Relaxed surfaces of BaAgSn3 (I4mm)

Miller indices refer to the conventional cell with roughly a = 5.0 Å, c = 11.3 Å. A slab's termination, or an adsorbate's site, needn't be the most stable one. Unless it was free, the lattice is the bulk crystal's, which may come from another functional.

A (113) slab (8 Ag, 8 Ba and 24 Sn atoms), relaxed in r2SCAN+rVV10 with the first 15 atoms held:
40
Lattice="7.1104 0 0 3.5552 15.5158 0 0 0 25.632" pbc="T T F"
Sn 1.778 0.817 11.125
Sn 5.333 0.817 11.125
Sn 3.555 13.908 11.277
Ba 3.555 4.088 11.773
Ag 7.11 9.483 11.984
Sn 1.778 7.353 12.416
Sn 5.333 7.353 12.416
Sn 7.11 4.928 12.568
Ba 3.555 10.624 13.064
Ag 3.555 0.503 13.275
Sn 5.333 13.889 13.707
Sn 8.888 13.889 13.707
Sn 7.11 11.464 13.859
Ba 7.11 1.644 14.355
Ag 3.555 7.039 14.566
Ba 3.555 15.455 8.121
Sn 1.754 2.962 8.404
Sn 5.357 2.962 8.404
Sn 3.555 0.565 8.6
Ag 3.555 5.025 8.66
Ba 7.11 6.275 9.25
Sn 5.549 9.66 9.617
Sn 8.672 9.66 9.617
Sn 3.555 7.458 9.844
Ag 3.555 11.606 9.821
Ba 7.11 12.963 10.552
Ag 7.11 2.931 10.676
Sn 1.834 4.907 15.044
Sn 5.277 4.907 15.044
Sn 3.555 2.424 15.231
Ba 7.11 8.23 15.589
Ag 3.555 13.7 15.903
Sn 3.555 9.194 16.35
Sn 5.302 11.492 16.394
Sn 8.919 11.492 16.394
Ba 7.11 14.687 16.881
Ag 7.11 4.316 17.005
Sn 7.11 0.332 17.626
Sn 1.922 2.527 17.838
Sn 5.188 2.527 17.838

A (301) slab (14 Ag, 14 Ba and 42 Sn atoms), relaxed in r2SCAN+rVV10 with the first 28 atoms held:
70
Lattice="10.0557 0 0 -2.5139 17.089 0 0 0 27.404" pbc="T T F"
Sn 0 7.98 11.629
Sn 5.028 7.98 11.629
Ag 2.514 9.217 11.813
Ag 7.542 9.217 11.813
Sn 2.514 11.914 12.214
Sn 7.542 11.914 12.214
Sn 0 13.553 12.458
Sn 5.028 13.553 12.458
Ba 2.514 16.344 12.873
Ba 7.542 16.344 12.873
Sn 2.514 2.037 13.287
Sn 7.542 2.037 13.287
Ag 0 3.274 13.471
Ag 5.028 3.274 13.471
Sn 0 5.972 13.872
Sn 5.028 5.972 13.872
Sn 2.514 7.611 14.116
Sn 7.542 7.611 14.116
Ba 0 10.401 14.531
Ba 5.028 10.401 14.531
Sn 2.514 13.184 14.945
Sn 7.542 13.184 14.945
Ag 0 14.42 15.129
Ag 5.028 14.42 15.129
Sn 2.514 0.029 15.53
Sn 7.542 0.029 15.53
Sn 0 1.668 15.774
Sn 5.028 1.668 15.774
Ba 0 0.041 8.262
Sn 2.491 2.82 8.46
Sn 7.566 2.82 8.46
Ag 0 4.141 8.817
Ag 5.029 4.172 8.754
Sn 0.002 6.873 8.88
Sn 5.028 6.907 8.868
Sn 2.509 8.509 9.022
Sn 7.547 8.512 9.021
Ba 0.001 11.077 9.725
Ba 5.025 11.074 9.724
Sn 7.54 13.822 9.88
Sn 2.518 13.918 10.035
Ag -0.06 15.11 10.23
Ag 5.09 15.113 10.23
Sn 2.608 0.726 10.501
Sn 7.449 0.727 10.502
Sn 5.028 2.397 10.796
Sn 0.001 2.376 10.864
Ba 2.529 5.258 11.248
Ba 7.527 5.256 11.248
Ba 2.505 4.484 16.165
Ba 7.55 4.484 16.163
Sn 5.03 7.227 16.587
Sn 0 7.368 16.617
Ag 2.541 8.593 16.751
Ag 7.517 8.596 16.752
Sn 2.481 11.325 17.2
Sn 7.575 11.328 17.201
Sn 0.006 12.933 17.592
Sn 5.021 12.947 17.603
Ba 2.513 15.635 17.671
Ba 7.542 15.637 17.66
Sn 2.517 1.347 18.21
Sn 7.538 1.347 18.208
Ag 0 2.691 18.269
Ag 5.026 2.671 18.284
Sn -0.001 5.384 18.822
Sn 5.026 5.363 18.872
Sn 2.5 7.013 19.137
Sn 7.554 7.011 19.135
Ba 5.029 9.548 19.154

A (111) slab (7 Ag, 7 Ba and 21 Sn atoms), relaxed in r2SCAN+rVV10 with the first 12 atoms held:
35
Lattice="7.1104 0 0 -3.5552 11.8162 0 0 0 27.1681" pbc="T T F"
Ag 3.555 9.243 11.667
Ba 0 10.741 12.139
Sn 0 0.028 12.487
Sn -1.778 7.516 12.986
Sn 1.778 7.516 12.986
Ag 3.555 2.8 13.362
Ba 0 4.298 13.835
Sn 3.555 5.401 14.182
Sn 1.778 1.073 14.681
Sn 5.333 1.073 14.681
Ag 0 8.173 15.057
Ba 3.555 9.672 15.53
Sn 2.001 3.187 8.103
Sn 5.1 3.187 8.102
Ag -0.006 10.063 8.803
Ba 3.552 11.739 8.871
Sn 3.551 0.898 8.974
Sn -2.036 8.37 9.432
Sn 2.029 8.375 9.436
Ag -0.004 3.849 10.033
Ba 3.552 5.358 10.614
Sn -0.004 6.518 10.644
Sn 1.831 2.121 11.223
Sn 5.274 2.119 11.223
Sn 0 10.8 15.917
Sn -1.727 6.379 16.411
Sn 1.729 6.381 16.41
Ag 0.001 1.852 16.736
Ba 3.556 3.158 17.132
Sn 0.003 4.451 17.692
Ag 3.556 7.593 18.088
Sn 1.745 0.118 18.177
Sn 5.367 0.118 18.177
Ba 0.001 8.684 18.694
Sn 3.556 9.96 19.377
